Relaxed structures: P-3m1 ZrSe2(0001) on F-43m InSb(110)

10 cells of ZrSe2(0001) on 4 of InSb(110), with [1-100] along [001]; the film is strained by −0.7% and −2.7% in the plane and +2.6% along its normal. The learned potential PET-MAD placed the film on the substrate, for up to three pairs of terminations. DFT then relaxed up to 6 Å on each side of the interface, with the rest of the substrate held and the rest of the film rigid, and the same atoms of each slab alone.

The interface (40 In, 40 Sb, 80 Se and 40 Zr atoms), relaxed in r2SCAN+rVV10:
200
Lattice="0 6.5275 0 -18.4626 0 0 0 0 60.48" pbc="T T F"
Sb -13.847 5.098 7.21
Sb -9.231 5.098 7.21
Sb -4.616 5.098 7.21
Sb 0 5.098 7.21
In -16.158 3.734 8.028
In -11.542 3.734 8.028
In -6.927 3.734 8.028
In -2.311 3.734 8.028
In -18.456 6.472 9.711
In -13.841 6.472 9.711
In -9.225 6.472 9.711
In -4.609 6.472 9.711
Sb -16.149 1.583 9.806
Sb -11.533 1.583 9.806
Sb -6.917 1.583 9.806
Sb -2.302 1.583 9.806
In -16.155 3.264 12.08
In -11.539 3.264 12.08
In -6.923 3.264 12.08
In -2.308 3.264 12.08
Sb -13.847 4.896 12.08
Sb -9.231 4.896 12.08
Sb -4.616 4.896 12.08
Sb 0 4.896 12.08
In -13.847 0 14.388
In -9.231 0 14.388
In -4.616 0 14.388
In 0 0 14.388
Sb -16.155 1.632 14.388
Sb -11.539 1.632 14.388
Sb -6.923 1.632 14.388
Sb -2.308 1.632 14.388
In -16.155 3.264 16.696
In -11.539 3.264 16.696
In -6.923 3.264 16.696
In -2.308 3.264 16.696
Sb -13.847 4.896 16.696
Sb -9.231 4.896 16.696
Sb -4.616 4.896 16.696
Sb 0 4.896 16.696
In -13.847 0 19.003
In -9.231 0 19.003
In -4.616 0 19.003
In 0 0 19.003
Sb -16.155 1.632 19.003
Sb -11.539 1.632 19.003
Sb -6.923 1.632 19.003
Sb -2.308 1.632 19.003
In -16.155 3.264 21.311
In -11.539 3.264 21.311
In -6.923 3.264 21.311
In -2.308 3.264 21.311
Sb -13.847 4.896 21.311
Sb -9.231 4.896 21.311
Sb -4.616 4.896 21.311
Sb 0 4.896 21.311
In -13.847 0 23.619
In -9.231 0 23.619
In -4.616 0 23.619
In 0 0 23.619
Sb -16.155 1.632 23.619
Sb -11.539 1.632 23.619
Sb -6.923 1.632 23.619
Sb -2.308 1.632 23.619
Sb -13.854 4.799 25.858
Sb -9.242 4.85 25.902
Sb -0.006 4.802 25.861
Sb -4.618 4.856 25.907
In -16.163 3.171 25.997
In -11.531 3.186 25.986
In -6.928 3.221 25.96
In -2.331 3.19 25.982
In -18.443 0.392 27.669
In -13.886 0.39 27.663
In -9.275 0.398 27.792
In -4.595 0.4 27.805
Sb -11.607 1.807 28.446
Sb -6.937 1.816 28.395
Sb -2.259 1.815 28.443
Sb -16.162 1.799 28.469
Se -17.988 2.988 31.389
Se -14.271 2.988 31.387
Se -10.58 3.005 31.432
Se -3.215 3.006 31.436
Se -16.129 6.244 31.385
Se -12.432 6.247 31.385
Se -1.364 6.245 31.383
Se -8.749 6.261 31.369
Se -5.048 6.261 31.367
Se -6.898 3.017 31.451
Zr -17.978 0.815 32.989
Zr -14.281 0.815 32.989
Zr -10.59 0.828 33.01
Zr -6.898 0.839 33.006
Zr -3.205 0.828 33.01
Zr -16.129 4.073 32.98
Zr -12.427 4.082 33.004
Zr -8.736 4.093 33.019
Zr -5.059 4.093 33.019
Zr -1.369 4.083 33.007
Se -16.129 1.919 34.571
Se -12.445 1.919 34.585
Se -8.747 1.922 34.591
Se -5.049 1.921 34.591
Se -1.351 1.918 34.585
Se -17.969 5.19 34.584
Se -14.288 5.189 34.582
Se -10.591 5.209 34.606
Se -6.897 5.229 34.61
Se -3.204 5.21 34.606
Se -17.971 3.035 37.639
Se -14.278 3.035 37.639
Se -10.586 3.035 37.639
Se -6.893 3.035 37.639
Se -3.201 3.035 37.639
Se -16.125 6.299 37.639
Se -12.432 6.299 37.639
Se -8.739 6.299 37.639
Se -5.047 6.299 37.639
Se -1.355 6.299 37.639
Zr -17.971 0.868 39.239
Zr -14.279 0.868 39.239
Zr -10.586 0.868 39.239
Zr -6.894 0.868 39.239
Zr -3.201 0.868 39.239
Zr -16.125 4.132 39.239
Zr -12.433 4.132 39.239
Zr -8.74 4.132 39.239
Zr -5.048 4.132 39.239
Zr -1.355 4.132 39.239
Se -16.125 1.965 40.84
Se -12.432 1.965 40.84
Se -8.74 1.965 40.84
Se -5.047 1.965 40.84
Se -1.355 1.965 40.84
Se -17.971 5.229 40.84
Se -14.278 5.229 40.84
Se -10.586 5.229 40.84
Se -6.893 5.229 40.84
Se -3.201 5.229 40.84
Se -17.971 3.035 43.992
Se -14.278 3.035 43.992
Se -10.586 3.035 43.992
Se -6.893 3.035 43.992
Se -3.201 3.035 43.992
Se -16.125 6.299 43.992
Se -12.432 6.299 43.992
Se -8.739 6.299 43.992
Se -5.047 6.299 43.992
Se -1.355 6.299 43.992
Zr -17.971 0.868 45.592
Zr -14.279 0.868 45.592
Zr -10.586 0.868 45.592
Zr -6.894 0.868 45.592
Zr -3.201 0.868 45.592
Zr -16.125 4.132 45.592
Zr -12.433 4.132 45.592
Zr -8.74 4.132 45.592
Zr -5.048 4.132 45.592
Zr -1.355 4.132 45.592
Se -16.125 1.965 47.193
Se -12.432 1.965 47.193
Se -8.74 1.965 47.193
Se -5.047 1.965 47.193
Se -1.355 1.965 47.193
Se -17.971 5.229 47.193
Se -14.278 5.229 47.193
Se -10.586 5.229 47.193
Se -6.893 5.229 47.193
Se -3.201 5.229 47.193
Se -17.973 3.071 50.197
Se -14.28 3.071 50.197
Se -10.588 3.071 50.197
Se -6.895 3.071 50.197
Se -3.203 3.071 50.197
Se -16.127 6.335 50.197
Se -12.434 6.335 50.197
Se -8.742 6.335 50.197
Se -5.049 6.335 50.197
Se -1.357 6.335 50.197
Zr -17.978 0.894 51.788
Zr -14.285 0.894 51.788
Zr -10.593 0.894 51.788
Zr -6.9 0.894 51.788
Zr -3.208 0.894 51.788
Zr -16.132 4.157 51.788
Zr -12.439 4.157 51.788
Zr -8.747 4.157 51.788
Zr -5.054 4.157 51.788
Zr -1.362 4.157 51.788
Se -16.127 2.001 53.382
Se -12.434 2.001 53.382
Se -8.742 2.001 53.382
Se -5.049 2.001 53.382
Se -1.357 2.001 53.382
Se -17.973 5.265 53.382
Se -14.28 5.265 53.382
Se -10.588 5.265 53.382
Se -6.895 5.265 53.382
Se -3.203 5.265 53.382

The strained slab of P-3m1 ZrSe2(0001) alone (80 Se and 40 Zr atoms), relaxed in r2SCAN+rVV10:
120
Lattice="0 6.5275 0 -18.4626 0 0 0 0 35.84" pbc="T T F"
Se -17.972 2.967 6.957
Se -14.278 2.967 6.959
Se -10.587 2.968 6.957
Se -6.894 2.966 6.958
Se -3.201 2.967 6.956
Se -16.124 6.23 6.957
Se -12.432 6.231 6.962
Se -8.741 6.233 6.958
Se -5.049 6.23 6.957
Se -1.356 6.23 6.956
Zr -3.202 0.799 8.548
Zr -16.127 4.064 8.548
Zr -8.742 4.065 8.549
Zr -17.972 0.8 8.551
Zr -14.28 0.799 8.553
Zr -10.588 0.801 8.551
Zr -6.895 0.8 8.553
Zr -12.434 4.064 8.554
Zr -5.049 4.063 8.55
Zr -1.357 4.064 8.551
Se -16.124 1.902 10.139
Se -12.431 1.9 10.14
Se -8.74 1.902 10.139
Se -5.046 1.9 10.139
Se -1.355 1.9 10.138
Se -17.97 5.163 10.139
Se -14.278 5.164 10.141
Se -10.584 5.166 10.139
Se -6.892 5.163 10.14
Se -3.2 5.165 10.139
Se -17.964 2.997 13.14
Se -14.272 2.997 13.14
Se -10.579 2.997 13.14
Se -6.887 2.997 13.14
Se -3.194 2.997 13.14
Se -16.118 6.261 13.14
Se -12.425 6.261 13.14
Se -8.733 6.261 13.14
Se -5.04 6.261 13.14
Se -1.348 6.261 13.14
Zr -17.965 0.83 14.74
Zr -14.272 0.83 14.74
Zr -10.58 0.83 14.74
Zr -6.887 0.83 14.74
Zr -3.195 0.83 14.74
Zr -16.118 4.094 14.74
Zr -12.426 4.094 14.74
Zr -8.733 4.094 14.74
Zr -5.041 4.094 14.74
Zr -1.348 4.094 14.74
Se -16.118 1.927 16.341
Se -12.425 1.927 16.341
Se -8.733 1.927 16.341
Se -5.04 1.927 16.341
Se -1.348 1.927 16.341
Se -17.964 5.191 16.341
Se -14.272 5.191 16.341
Se -10.579 5.191 16.341
Se -6.887 5.191 16.341
Se -3.194 5.191 16.341
Se -17.964 2.997 19.493
Se -14.272 2.997 19.493
Se -10.579 2.997 19.493
Se -6.887 2.997 19.493
Se -3.194 2.997 19.493
Se -16.118 6.261 19.493
Se -12.425 6.261 19.493
Se -8.733 6.261 19.493
Se -5.04 6.261 19.493
Se -1.348 6.261 19.493
Zr -17.965 0.83 21.093
Zr -14.272 0.83 21.093
Zr -10.58 0.83 21.093
Zr -6.887 0.83 21.093
Zr -3.195 0.83 21.093
Zr -16.118 4.094 21.093
Zr -12.426 4.094 21.093
Zr -8.733 4.094 21.093
Zr -5.041 4.094 21.093
Zr -1.348 4.094 21.093
Se -16.118 1.927 22.694
Se -12.425 1.927 22.694
Se -8.733 1.927 22.694
Se -5.04 1.927 22.694
Se -1.348 1.927 22.694
Se -17.964 5.191 22.694
Se -14.272 5.191 22.694
Se -10.579 5.191 22.694
Se -6.887 5.191 22.694
Se -3.194 5.191 22.694
Se -17.966 3.033 25.699
Se -14.274 3.033 25.699
Se -10.581 3.033 25.699
Se -6.889 3.033 25.699
Se -3.196 3.033 25.699
Se -16.12 6.297 25.699
Se -12.428 6.297 25.699
Se -8.735 6.297 25.699
Se -5.042 6.297 25.699
Se -1.35 6.297 25.699
Zr -17.971 0.856 27.289
Zr -14.279 0.856 27.289
Zr -10.586 0.856 27.289
Zr -6.894 0.856 27.289
Zr -3.201 0.856 27.289
Zr -16.125 4.119 27.289
Zr -12.432 4.119 27.289
Zr -8.74 4.119 27.289
Zr -5.047 4.119 27.289
Zr -1.355 4.119 27.289
Se -16.12 1.963 28.884
Se -12.427 1.963 28.884
Se -8.735 1.963 28.884
Se -5.042 1.963 28.884
Se -1.35 1.963 28.884
Se -17.966 5.227 28.884
Se -14.274 5.227 28.884
Se -10.581 5.227 28.884
Se -6.889 5.227 28.884
Se -3.196 5.227 28.884
